Relaxed structures from a DFT study of an adlayer of atomic P on Si-terminated PtSi(011) (axes b < a < c)

They can include metastable forms and reference structures, such as a clean host or a free molecule. Learned potentials proposed many of the starting structures, and made any amorphous part.

A slab (P20Pt48Si48), relaxed in rev-vdW-DF2 with the first 48 atoms held:
116
Lattice="13.2958 0 0 -5.9615 11.8844 0 0 0 25" pbc="T T F"
Si 6.135 1.099 6
Si 12.101 1.52 6
Si 1.321 4.07 6
Si 7.286 4.491 6
Si -3.494 7.041 6
Si 2.472 7.462 6
Si 4.988 10.012 6
Si -2.342 10.433 6
Pt 3.877 0.831 6.859
Pt 8.06 2.352 6.859
Pt -0.938 3.802 6.859
Pt 3.245 5.323 6.859
Pt 7.544 6.773 6.859
Pt -1.569 8.294 6.859
Pt 2.729 9.744 6.859
Pt 6.912 11.265 6.859
Pt 10.164 0.376 7.21
Pt 1.167 1.826 7.21
Pt 5.35 3.347 7.21
Pt 9.648 4.797 7.21
Pt 0.535 6.318 7.21
Pt 4.834 7.768 7.21
Pt -4.279 9.289 7.21
Pt 0.019 10.739 7.21
Si 7.906 0.108 8.069
Si 10.422 2.658 8.069
Si 3.091 3.079 8.069
Si 5.607 5.629 8.069
Si -1.723 6.051 8.069
Si 0.793 8.601 8.069
Si 6.758 9.022 8.069
Si -4.021 11.572 8.069
Si 4.608 0.151 9.099
Si 7.124 2.701 9.099
Si -0.206 3.122 9.099
Si 2.31 5.672 9.099
Si 8.275 6.093 9.099
Si -2.505 8.643 9.099
Si 3.461 9.065 9.099
Si 5.977 11.615 9.099
Pt 0.567 0.984 9.958
Pt 4.866 2.433 9.958
Pt 9.049 3.955 9.958
Pt 0.051 5.405 9.958
Pt 4.234 6.926 9.958
Pt 8.533 8.376 9.958
Pt -0.58 9.897 9.958
Pt 3.719 11.347 9.958
Pt 11.157 1.948 10.24
Pt 6.35 4.923 10.246
Pt 6.955 0.413 10.278
Pt 2.12 3.406 10.307
Pt -2.693 6.37 10.313
Pt 5.783 9.359 10.3
Pt -3.326 10.838 10.262
Pt 1.505 7.902 10.355
Si 6.551 7.227 11.037
Si 2.89 1.265 11.054
Si 8.896 1.682 11.102
Si -1.896 4.24 11.09
Si 4.096 4.647 11.088
Si -0.762 7.635 11.157
Si 1.801 10.195 11.172
Si 7.721 10.612 11.154
Si 5.624 1.7 12.155
Si 8.188 4.275 12.222
Si 9.286 7.642 12.238
Si -1.524 10.249 12.218
Si -0.347 1.31 12.285
Si 0.831 4.736 12.252
Si 3.281 7.241 12.255
Si 4.472 10.595 12.262
Pt 10.59 1.009 12.981
Pt 5.857 3.96 12.963
Pt 7.329 6.397 13.098
Pt -3.839 9.994 13.092
Pt 0.516 11.531 13.08
Pt 3.623 0.511 13.16
Pt -1.103 3.476 13.235
Pt 1.014 7.04 13.242
Pt 5.199 8.444 13.175
Pt 7.944 2.11 13.299
Pt 1.659 2.633 13.31
Pt 3.235 5.008 13.32
Pt 10.063 5.512 13.25
Pt -1.748 8.027 13.376
Pt 2.548 9.487 13.43
Pt 6.738 10.951 13.387
Si 7.496 8.666 13.995
Si 1.392 0.316 14.116
Si 4.102 2.703 14.057
Si 9.978 3.129 14.127
Si -0.966 5.816 14.123
Si 0.206 9.285 14.083
Si 5.261 5.997 14.226
Si 2.787 11.823 14.219
P -0.006 11.868 15.396
P -3.751 9.87 15.539
P 2.733 5.367 15.638
P -0.603 3.345 15.68
P 1.592 3.297 15.721
P 1.402 7.103 15.703
P 4.815 8.088 15.689
P 7.603 2.552 15.75
P 9.837 5.378 15.784
P -2.022 8.562 15.842
P 2.785 8.852 15.83
P 4.248 1.285 15.865
P 6.699 10.81 15.924
P 7.71 8.799 16.254
P -0.2 9.801 16.317
P 7.966 0.428 16.407
P 9.704 3.197 16.352
P -1.249 5.413 16.361
P -4.526 11.795 16.376
P 4.774 6.011 16.496

A slab (P20Pt48Si48), relaxed in rev-vdW-DF2 with the first 48 atoms held:
116
Lattice="13.2958 0 0 -5.9615 11.8844 0 0 0 25" pbc="T T F"
Si 6.135 1.099 6
Si 12.101 1.52 6
Si 1.321 4.07 6
Si 7.286 4.491 6
Si -3.494 7.041 6
Si 2.472 7.462 6
Si 4.988 10.012 6
Si -2.342 10.433 6
Pt 3.877 0.831 6.859
Pt 8.06 2.352 6.859
Pt -0.938 3.802 6.859
Pt 3.245 5.323 6.859
Pt 7.544 6.773 6.859
Pt -1.569 8.294 6.859
Pt 2.729 9.744 6.859
Pt 6.912 11.265 6.859
Pt 10.164 0.376 7.21
Pt 1.167 1.826 7.21
Pt 5.35 3.347 7.21
Pt 9.648 4.797 7.21
Pt 0.535 6.318 7.21
Pt 4.834 7.768 7.21
Pt -4.279 9.289 7.21
Pt 0.019 10.739 7.21
Si 7.906 0.108 8.069
Si 10.422 2.658 8.069
Si 3.091 3.079 8.069
Si 5.607 5.629 8.069
Si -1.723 6.051 8.069
Si 0.793 8.601 8.069
Si 6.758 9.022 8.069
Si -4.021 11.572 8.069
Si 4.608 0.151 9.099
Si 7.124 2.701 9.099
Si -0.206 3.122 9.099
Si 2.31 5.672 9.099
Si 8.275 6.093 9.099
Si -2.505 8.643 9.099
Si 3.461 9.065 9.099
Si 5.977 11.615 9.099
Pt 0.567 0.984 9.958
Pt 4.866 2.433 9.958
Pt 9.049 3.955 9.958
Pt 0.051 5.405 9.958
Pt 4.234 6.926 9.958
Pt 8.533 8.376 9.958
Pt -0.58 9.897 9.958
Pt 3.719 11.347 9.958
Pt 6.945 0.419 10.237
Pt 2.105 3.413 10.217
Pt 11.175 1.969 10.272
Pt 1.505 7.919 10.305
Pt 5.8 9.341 10.334
Pt -3.289 10.859 10.27
Pt 6.331 4.924 10.368
Pt -2.648 6.391 10.35
Si 2.868 1.278 11.065
Si 8.89 1.677 11.062
Si 4.045 4.665 11.076
Si -1.879 4.246 11.185
Si 6.612 7.228 11.161
Si -0.754 7.699 11.223
Si 1.732 10.203 11.18
Si 7.766 10.589 11.156
Si -0.346 1.257 12.228
Si 5.558 1.74 12.211
Si 8.122 4.292 12.216
Si 0.785 4.678 12.22
Si 3.303 7.28 12.241
Si 4.383 10.534 12.221
Si 9.325 7.628 12.282
Si -1.492 10.18 12.267
Pt 10.529 0.946 12.916
Pt 1.625 2.564 12.904
Pt 0.956 6.953 12.979
Pt 0.427 11.535 12.967
Pt 3.627 0.48 13.121
Pt -3.847 9.924 13.05
Pt 7.943 2.076 13.238
Pt 10.1 5.473 13.183
Pt 5.31 8.522 13.205
Pt 5.831 3.948 13.293
Pt 3.164 4.987 13.272
Pt 2.477 9.428 13.31
Pt 6.745 11.035 13.32
Pt -1.087 3.357 13.383
Pt 7.364 6.406 13.352
Pt -1.675 8.079 13.482
Si 3.787 2.735 14.109
Si 9.976 3.075 14.111
Si -0.946 5.768 14.115
Si 5.043 6.248 14.091
Si 7.583 8.767 14.136
Si 2.608 11.698 14.14
Si -4.518 11.476 14.757
P 1.434 1.805 15.127
Si -0.363 9.401 15.18
P 1.295 6.903 15.349
P -0.356 11.669 15.293
P 11.965 0.092 15.481
P 7.754 2.212 15.625
P 1.803 8.967 15.641
P -0.655 2.288 15.671
P 6.215 3.806 15.748
P 9.648 5.092 15.712
P 2.821 5.388 15.738
P 7.538 5.618 15.719
P 5.002 8.768 15.683
P -1.913 8.003 16.002
P 3.239 2.331 16.245
P 7.641 0.068 16.342
P 4.738 6.557 16.312
P 9.728 2.953 16.401
P -0.585 6.214 16.36
P 7.217 8.805 16.39
P 7.642 10.991 16.735

A slab (P20Pt48Si48), relaxed in rev-vdW-DF2 with the first 48 atoms held:
116
Lattice="13.2958 0 0 -5.9615 11.8844 0 0 0 25" pbc="T T F"
Si 6.135 1.099 6
Si 12.101 1.52 6
Si 1.321 4.07 6
Si 7.286 4.491 6
Si -3.494 7.041 6
Si 2.472 7.462 6
Si 4.988 10.012 6
Si -2.342 10.433 6
Pt 3.877 0.831 6.859
Pt 8.06 2.352 6.859
Pt -0.938 3.802 6.859
Pt 3.245 5.323 6.859
Pt 7.544 6.773 6.859
Pt -1.569 8.294 6.859
Pt 2.729 9.744 6.859
Pt 6.912 11.265 6.859
Pt 10.164 0.376 7.21
Pt 1.167 1.826 7.21
Pt 5.35 3.347 7.21
Pt 9.648 4.797 7.21
Pt 0.535 6.318 7.21
Pt 4.834 7.768 7.21
Pt -4.279 9.289 7.21
Pt 0.019 10.739 7.21
Si 7.906 0.108 8.069
Si 10.422 2.658 8.069
Si 3.091 3.079 8.069
Si 5.607 5.629 8.069
Si -1.723 6.051 8.069
Si 0.793 8.601 8.069
Si 6.758 9.022 8.069
Si -4.021 11.572 8.069
Si 4.608 0.151 9.099
Si 7.124 2.701 9.099
Si -0.206 3.122 9.099
Si 2.31 5.672 9.099
Si 8.275 6.093 9.099
Si -2.505 8.643 9.099
Si 3.461 9.065 9.099
Si 5.977 11.615 9.099
Pt 0.567 0.984 9.958
Pt 4.866 2.433 9.958
Pt 9.049 3.955 9.958
Pt 0.051 5.405 9.958
Pt 4.234 6.926 9.958
Pt 8.533 8.376 9.958
Pt -0.58 9.897 9.958
Pt 3.719 11.347 9.958
Pt 11.131 1.942 10.23
Pt 6.953 0.428 10.286
Pt 2.14 3.401 10.295
Pt 6.361 4.92 10.265
Pt -2.69 6.39 10.307
Pt 5.795 9.332 10.275
Pt -3.31 10.822 10.259
Pt 1.514 7.94 10.369
Si 2.902 1.247 11.045
Si 8.889 1.677 11.132
Si -1.902 4.245 11.063
Si 4.116 4.629 11.075
Si 6.603 7.203 11.142
Si 7.725 10.604 11.097
Si -0.754 7.66 11.176
Si 1.784 10.211 11.248
Si -0.292 1.386 12.244
Si 5.606 1.678 12.223
Si 0.803 4.779 12.193
Si 3.249 7.254 12.194
Si 4.402 10.661 12.211
Si 8.114 4.255 12.259
Si 9.253 7.676 12.273
Si -1.526 10.286 12.263
Pt 10.731 1.087 12.96
Pt 5.804 3.974 13.032
Pt 5.203 8.463 12.991
Pt 10.082 5.558 13.146
Pt -3.89 9.994 13.095
Pt 0.512 11.443 13.078
Pt 3.535 0.528 13.191
Pt -1.078 3.595 13.231
Pt 3.115 4.985 13.211
Pt 1.032 7.054 13.225
Pt 6.703 10.938 13.265
Pt 7.981 2.007 13.36
Pt 1.593 2.662 13.357
Pt 7.329 6.419 13.385
Pt -1.712 8.089 13.392
Pt 2.594 9.547 13.576
Si 9.976 3.168 14.021
Si 1.31 0.345 14.119
Si 4.026 2.734 14.104
Si -0.957 5.901 14.126
Si 5.031 6.174 14.091
Si 7.394 8.754 14.079
Si 0.322 9.218 14.252
Si 2.82 11.783 14.604
P 4.186 8.746 15.242
P 1.935 5.993 15.328
P 10.859 0.655 15.389
P -0.132 11.838 15.4
P 1.617 3.776 15.62
P 9.855 5.365 15.613
P -3.92 9.825 15.568
P 4.003 1.123 15.741
P 7.545 2.571 15.74
P -0.594 3.488 15.697
P -2.064 8.608 15.837
P 6.249 10.866 15.766
P 7.839 6.327 15.851
P 4.046 6.685 16.063
P 9.692 3.189 16.275
P 7.712 8.504 16.346
P -4.894 11.749 16.338
P -1.274 5.597 16.369
P -0.28 9.811 16.421
P 7.678 0.463 16.58

A slab (P20Pt48Si48), relaxed in rev-vdW-DF2 with the first 48 atoms held:
116
Lattice="13.2958 0 0 -5.9615 11.8844 0 0 0 25" pbc="T T F"
Si 6.135 1.099 6
Si 12.101 1.52 6
Si 1.321 4.07 6
Si 7.286 4.491 6
Si -3.494 7.041 6
Si 2.472 7.462 6
Si 4.988 10.012 6
Si -2.342 10.433 6
Pt 3.877 0.831 6.859
Pt 8.06 2.352 6.859
Pt -0.938 3.802 6.859
Pt 3.245 5.323 6.859
Pt 7.544 6.773 6.859
Pt -1.569 8.294 6.859
Pt 2.729 9.744 6.859
Pt 6.912 11.265 6.859
Pt 10.164 0.376 7.21
Pt 1.167 1.826 7.21
Pt 5.35 3.347 7.21
Pt 9.648 4.797 7.21
Pt 0.535 6.318 7.21
Pt 4.834 7.768 7.21
Pt -4.279 9.289 7.21
Pt 0.019 10.739 7.21
Si 7.906 0.108 8.069
Si 10.422 2.658 8.069
Si 3.091 3.079 8.069
Si 5.607 5.629 8.069
Si -1.723 6.051 8.069
Si 0.793 8.601 8.069
Si 6.758 9.022 8.069
Si -4.021 11.572 8.069
Si 4.608 0.151 9.099
Si 7.124 2.701 9.099
Si -0.206 3.122 9.099
Si 2.31 5.672 9.099
Si 8.275 6.093 9.099
Si -2.505 8.643 9.099
Si 3.461 9.065 9.099
Si 5.977 11.615 9.099
Pt 0.567 0.984 9.958
Pt 4.866 2.433 9.958
Pt 9.049 3.955 9.958
Pt 0.051 5.405 9.958
Pt 4.234 6.926 9.958
Pt 8.533 8.376 9.958
Pt -0.58 9.897 9.958
Pt 3.719 11.347 9.958
Pt 11.168 1.98 10.237
Pt 6.353 4.954 10.238
Pt 5.814 9.391 10.206
Pt 6.995 0.445 10.308
Pt 2.149 3.442 10.337
Pt 1.524 7.91 10.285
Pt -3.294 10.853 10.273
Pt -2.63 6.429 10.36
Si 2.856 1.277 11.117
Si 6.558 7.245 11.115
Si 8.893 1.726 11.222
Si -1.95 4.259 11.171
Si 4.038 4.733 11.19
Si 1.773 10.168 11.223
Si 7.77 10.559 11.196
Si -0.714 7.677 11.275
Si 5.521 1.628 12.187
Si 8.107 4.287 12.245
Si 0.693 4.602 12.193
Si 9.141 7.601 12.232
Si 4.431 10.518 12.186
Si -0.199 1.23 12.277
Si 3.375 7.263 12.347
Si -1.415 10.181 12.299
Pt 10.672 0.886 12.808
Pt 5.614 3.945 12.81
Pt 5.392 8.496 12.907
Pt 1.007 6.859 12.969
Pt -3.746 9.834 12.967
Pt 0.568 11.519 13.033
Pt 1.649 2.636 13.107
Pt 10.141 5.598 13.082
Pt 3.58 0.459 13.232
Pt 7.215 6.319 13.242
Pt -1.26 3.335 13.306
Pt 7.747 2.213 13.389
Pt 6.928 10.913 13.395
Pt 2.581 9.408 13.459
Pt 3.201 5.101 13.648
Pt -1.529 8.009 13.662
Si 3.901 2.783 14.089
Si 2.769 11.859 14.095
Si -0.968 5.673 14.191
Si 9.79 2.716 14.54
Si 5.232 5.841 14.677
Si 0.504 8.799 14.729
Si -4.503 11.586 14.847
Si 6.505 8.731 15.038
P -3.24 8.849 15.091
P 11.568 0.455 15.161
P 1.661 5.948 15.228
P 1.335 1.948 15.407
P 9.922 4.822 15.438
P 7.96 5.787 15.412
P 0.435 10.981 15.437
P -1.58 11.826 15.428
P -0.783 2.491 15.636
P 6.827 2.549 15.726
P 3.267 9.005 15.785
P 9.6 0.852 16.082
P 6.841 10.785 16.088
P 4.658 2.108 16.17
P -0.108 5.122 16.169
P 4.909 7.592 16.222
P 8.325 7.896 16.256
P 6.312 4.634 16.457
P 1.592 7.726 16.527
P -3.162 10.614 16.528

A slab (P24Pt48Si48), relaxed in rev-vdW-DF2 with the first 48 atoms held:
120
Lattice="13.2958 0 0 -5.9615 11.8844 0 0 0 25" pbc="T T F"
Si 6.135 1.099 6
Si 12.101 1.52 6
Si 1.321 4.07 6
Si 7.286 4.491 6
Si -3.494 7.041 6
Si 2.472 7.462 6
Si 4.988 10.012 6
Si -2.342 10.433 6
Pt 3.877 0.831 6.859
Pt 8.06 2.352 6.859
Pt -0.938 3.802 6.859
Pt 3.245 5.323 6.859
Pt 7.544 6.773 6.859
Pt -1.569 8.294 6.859
Pt 2.729 9.744 6.859
Pt 6.912 11.265 6.859
Pt 10.164 0.376 7.21
Pt 1.167 1.826 7.21
Pt 5.35 3.347 7.21
Pt 9.648 4.797 7.21
Pt 0.535 6.318 7.21
Pt 4.834 7.768 7.21
Pt -4.279 9.289 7.21
Pt 0.019 10.739 7.21
Si 7.906 0.108 8.069
Si 10.422 2.658 8.069
Si 3.091 3.079 8.069
Si 5.607 5.629 8.069
Si -1.723 6.051 8.069
Si 0.793 8.601 8.069
Si 6.758 9.022 8.069
Si -4.021 11.572 8.069
Si 4.608 0.151 9.099
Si 7.124 2.701 9.099
Si -0.206 3.122 9.099
Si 2.31 5.672 9.099
Si 8.275 6.093 9.099
Si -2.505 8.643 9.099
Si 3.461 9.065 9.099
Si 5.977 11.615 9.099
Pt 0.567 0.984 9.958
Pt 4.866 2.433 9.958
Pt 9.049 3.955 9.958
Pt 0.051 5.405 9.958
Pt 4.234 6.926 9.958
Pt 8.533 8.376 9.958
Pt -0.58 9.897 9.958
Pt 3.719 11.347 9.958
Pt -2.701 6.342 10.248
Pt 6.908 0.404 10.252
Pt 11.15 1.949 10.313
Pt 2.135 3.379 10.272
Pt 6.326 4.915 10.27
Pt 1.515 7.892 10.332
Pt 5.788 9.34 10.307
Pt -3.294 10.923 10.374
Si 8.857 1.682 10.998
Si -0.772 7.637 11.025
Si -1.877 4.254 11.131
Si 4.091 4.619 11.091
Si 6.588 7.211 11.098
Si 7.726 10.616 11.111
Si 1.776 10.205 11.152
Si 2.939 1.318 11.277
Si -0.383 1.364 12.227
Si 8.1 4.367 12.176
Si 0.82 4.722 12.237
Si 3.276 7.255 12.221
Si 9.243 7.792 12.225
Si -1.567 10.345 12.209
Si 4.452 10.679 12.242
Si 5.503 1.839 12.289
Pt 1.569 2.55 13.089
Pt 5.915 4.085 13.083
Pt 10.035 5.627 13.075
Pt 0.378 11.546 13.108
Pt 10.673 1.109 13.236
Pt 7.918 2.017 13.155
Pt 3.136 4.984 13.208
Pt 1.029 7.019 13.219
Pt -1.722 8.004 13.177
Pt 5.183 8.51 13.173
Pt -3.765 10.058 13.227
Pt 7.344 6.594 13.306
Pt 6.726 10.981 13.301
Pt -1.171 3.616 13.38
Pt 2.529 9.495 13.396
Pt 3.708 0.701 13.566
Si 9.809 3.303 13.942
Si 5.085 6.164 14.022
Si 0.218 9.212 13.967
Si 1.396 0.283 14.077
Si 7.498 8.855 14.142
Si -0.993 5.887 14.188
Si 2.688 11.794 14.166
Si 4.11 2.329 15.354
P 7.604 2.311 15.53
P 1.026 2.588 15.484
P 5.88 3.672 15.53
P 9.641 5.653 15.481
P 0.061 11.498 15.547
P 11.145 1.266 15.64
P 2.882 5.283 15.551
P -2.005 8.331 15.558
P 4.701 8.358 15.639
P 1.357 6.863 15.707
P -3.684 9.727 15.725
P 7.65 6.444 15.815
P 2.6 8.775 15.78
P 6.495 11.438 15.783
P -1.03 3.217 15.889
P 4.085 0.289 16.233
P 9.453 3.518 16.216
P 1.132 0.481 16.349
P 4.835 6.202 16.318
P -0.097 9.339 16.26
P 7.796 8.621 16.401
P 7.966 0.301 16.471
P -1.755 6.311 16.48
P 2.609 3.437 16.797

A slab (P24Pt48Si48), relaxed in rev-vdW-DF2 with the first 48 atoms held:
120
Lattice="13.2958 0 0 -5.9615 11.8844 0 0 0 25" pbc="T T F"
Si 6.135 1.099 6
Si 12.101 1.52 6
Si 1.321 4.07 6
Si 7.286 4.491 6
Si -3.494 7.041 6
Si 2.472 7.462 6
Si 4.988 10.012 6
Si -2.342 10.433 6
Pt 3.877 0.831 6.859
Pt 8.06 2.352 6.859
Pt -0.938 3.802 6.859
Pt 3.245 5.323 6.859
Pt 7.544 6.773 6.859
Pt -1.569 8.294 6.859
Pt 2.729 9.744 6.859
Pt 6.912 11.265 6.859
Pt 10.164 0.376 7.21
Pt 1.167 1.826 7.21
Pt 5.35 3.347 7.21
Pt 9.648 4.797 7.21
Pt 0.535 6.318 7.21
Pt 4.834 7.768 7.21
Pt -4.279 9.289 7.21
Pt 0.019 10.739 7.21
Si 7.906 0.108 8.069
Si 10.422 2.658 8.069
Si 3.091 3.079 8.069
Si 5.607 5.629 8.069
Si -1.723 6.051 8.069
Si 0.793 8.601 8.069
Si 6.758 9.022 8.069
Si -4.021 11.572 8.069
Si 4.608 0.151 9.099
Si 7.124 2.701 9.099
Si -0.206 3.122 9.099
Si 2.31 5.672 9.099
Si 8.275 6.093 9.099
Si -2.505 8.643 9.099
Si 3.461 9.065 9.099
Si 5.977 11.615 9.099
Pt 0.567 0.984 9.958
Pt 4.866 2.433 9.958
Pt 9.049 3.955 9.958
Pt 0.051 5.405 9.958
Pt 4.234 6.926 9.958
Pt 8.533 8.376 9.958
Pt -0.58 9.897 9.958
Pt 3.719 11.347 9.958
Pt 6.927 0.4 10.261
Pt 11.142 1.958 10.324
Pt 2.113 3.371 10.26
Pt 6.328 4.93 10.325
Pt -2.702 6.342 10.261
Pt 1.514 7.901 10.325
Pt 5.78 9.313 10.261
Pt -3.301 10.871 10.323
Si 8.863 1.682 11.034
Si 4.048 4.654 11.033
Si -0.766 7.625 11.033
Si 7.715 10.596 11.034
Si 2.937 1.285 11.166
Si -1.878 4.256 11.167
Si 6.604 7.228 11.167
Si 1.79 10.198 11.167
Si -0.406 1.389 12.208
Si 5.604 1.81 12.233
Si 8.076 4.36 12.208
Si 0.789 4.782 12.233
Si 3.261 7.332 12.207
Si 9.27 7.752 12.232
Si -1.552 10.303 12.207
Si 4.457 10.724 12.233
Pt 1.564 2.616 13.097
Pt 10.045 5.587 13.098
Pt 5.231 8.559 13.1
Pt 0.419 11.529 13.099
Pt 7.926 2.042 13.201
Pt 3.11 5.014 13.199
Pt -1.705 7.986 13.2
Pt 6.778 10.956 13.202
Pt 10.699 1.091 13.333
Pt 5.885 4.063 13.334
Pt 1.07 7.035 13.333
Pt -3.745 10.006 13.328
Pt 3.698 0.632 13.43
Pt -1.116 3.605 13.432
Pt 7.366 6.577 13.432
Pt 2.551 9.548 13.432
Si 1.397 0.292 13.983
Si 9.879 3.262 13.984
Si 5.064 6.234 13.984
Si 0.249 9.205 13.984
Si 3.844 2.913 14.237
Si -0.971 5.885 14.239
Si 7.512 8.855 14.243
Si 2.698 11.826 14.243
P 1.154 2.57 15.52
P 9.636 5.542 15.521
P 4.819 8.516 15.523
P 0.006 11.489 15.522
P 7.712 2.429 15.59
P 2.9 5.4 15.587
P -1.915 8.37 15.587
P 6.565 11.341 15.59
P 11.077 1.137 15.848
P 6.264 4.113 15.845
P 1.45 7.083 15.845
P -3.367 10.048 15.843
P 3.841 0.132 15.913
P -0.969 3.102 15.916
P 7.515 6.076 15.917
P 2.698 9.049 15.916
P 1.165 0.427 16.299
P 9.646 3.4 16.3
P 4.832 6.372 16.3
P 0.016 9.345 16.299
P 3.017 3.356 16.548
P 7.826 0.388 16.553
P -1.802 6.329 16.551
P 6.678 9.301 16.554

A slab (P24Pt48Si48), relaxed in rev-vdW-DF2 with the first 48 atoms held:
120
Lattice="13.2958 0 0 -5.9615 11.8844 0 0 0 25" pbc="T T F"
Si 6.135 1.099 6
Si 12.101 1.52 6
Si 1.321 4.07 6
Si 7.286 4.491 6
Si -3.494 7.041 6
Si 2.472 7.462 6
Si 4.988 10.012 6
Si -2.342 10.433 6
Pt 3.877 0.831 6.859
Pt 8.06 2.352 6.859
Pt -0.938 3.802 6.859
Pt 3.245 5.323 6.859
Pt 7.544 6.773 6.859
Pt -1.569 8.294 6.859
Pt 2.729 9.744 6.859
Pt 6.912 11.265 6.859
Pt 10.164 0.376 7.21
Pt 1.167 1.826 7.21
Pt 5.35 3.347 7.21
Pt 9.648 4.797 7.21
Pt 0.535 6.318 7.21
Pt 4.834 7.768 7.21
Pt -4.279 9.289 7.21
Pt 0.019 10.739 7.21
Si 7.906 0.108 8.069
Si 10.422 2.658 8.069
Si 3.091 3.079 8.069
Si 5.607 5.629 8.069
Si -1.723 6.051 8.069
Si 0.793 8.601 8.069
Si 6.758 9.022 8.069
Si -4.021 11.572 8.069
Si 4.608 0.151 9.099
Si 7.124 2.701 9.099
Si -0.206 3.122 9.099
Si 2.31 5.672 9.099
Si 8.275 6.093 9.099
Si -2.505 8.643 9.099
Si 3.461 9.065 9.099
Si 5.977 11.615 9.099
Pt 0.567 0.984 9.958
Pt 4.866 2.433 9.958
Pt 9.049 3.955 9.958
Pt 0.051 5.405 9.958
Pt 4.234 6.926 9.958
Pt 8.533 8.376 9.958
Pt -0.58 9.897 9.958
Pt 3.719 11.347 9.958
Pt 6.941 0.427 10.301
Pt 11.139 1.938 10.298
Pt 2.152 3.415 10.307
Pt 6.329 4.939 10.306
Pt -2.689 6.369 10.3
Pt 1.51 7.88 10.299
Pt 5.819 9.358 10.308
Pt -3.301 10.882 10.307
Si 8.876 1.699 11.12
Si -1.889 4.238 11.118
Si -0.753 7.641 11.119
Si 1.779 10.18 11.117
Si 2.934 1.292 11.16
Si 4.079 4.689 11.162
Si 6.602 7.233 11.16
Si 7.746 10.631 11.161
Si -0.339 1.345 12.235
Si 5.594 1.779 12.235
Si 8.082 4.267 12.187
Si 0.765 4.68 12.187
Si 3.328 7.286 12.235
Si 9.26 7.725 12.235
Si -1.547 10.212 12.188
Si 4.431 10.622 12.186
Pt 10.639 0.975 13.062
Pt 1.634 2.674 13.093
Pt 5.897 4.134 13.09
Pt 9.971 5.491 13.066
Pt 1.008 6.919 13.062
Pt 5.3 8.617 13.095
Pt -3.732 10.079 13.091
Pt 0.347 11.433 13.067
Pt 7.867 1.903 13.328
Pt -1.253 3.426 13.323
Pt -1.765 7.846 13.325
Pt 2.417 9.367 13.321
Pt 3.641 0.681 13.412
Pt 3.224 5.051 13.417
Pt 7.305 6.624 13.413
Pt 6.891 10.994 13.416
Si 9.734 3.215 14.089
Si -0.919 5.683 14.086
Si 0.105 9.153 14.086
Si 2.748 11.625 14.085
Si 1.332 0.495 14.23
Si 4.084 2.892 14.225
Si 4.997 6.438 14.232
Si 7.747 8.836 14.224
P 10.997 0.713 15.46
P 1.328 3.287 15.465
P 6.578 4.137 15.465
P 9.585 5.691 15.466
P 1.367 6.656 15.46
P 4.996 9.231 15.467
P -3.051 10.08 15.467
P -0.042 11.634 15.467
P 7.381 1.452 15.792
P 11.866 2.783 15.784
P -2.251 7.396 15.789
P 2.239 8.724 15.785
P 3.401 0.348 15.957
P 3.028 4.692 15.959
P 7.071 6.289 15.954
P 6.697 10.636 15.959
P 9.053 0.004 16.329
P 9.827 3.635 16.334
P -0.578 5.951 16.33
P 0.199 9.575 16.331
P 1.29 1.245 16.404
P 4.765 3.19 16.401
P 4.961 7.185 16.407
P 8.431 9.13 16.4
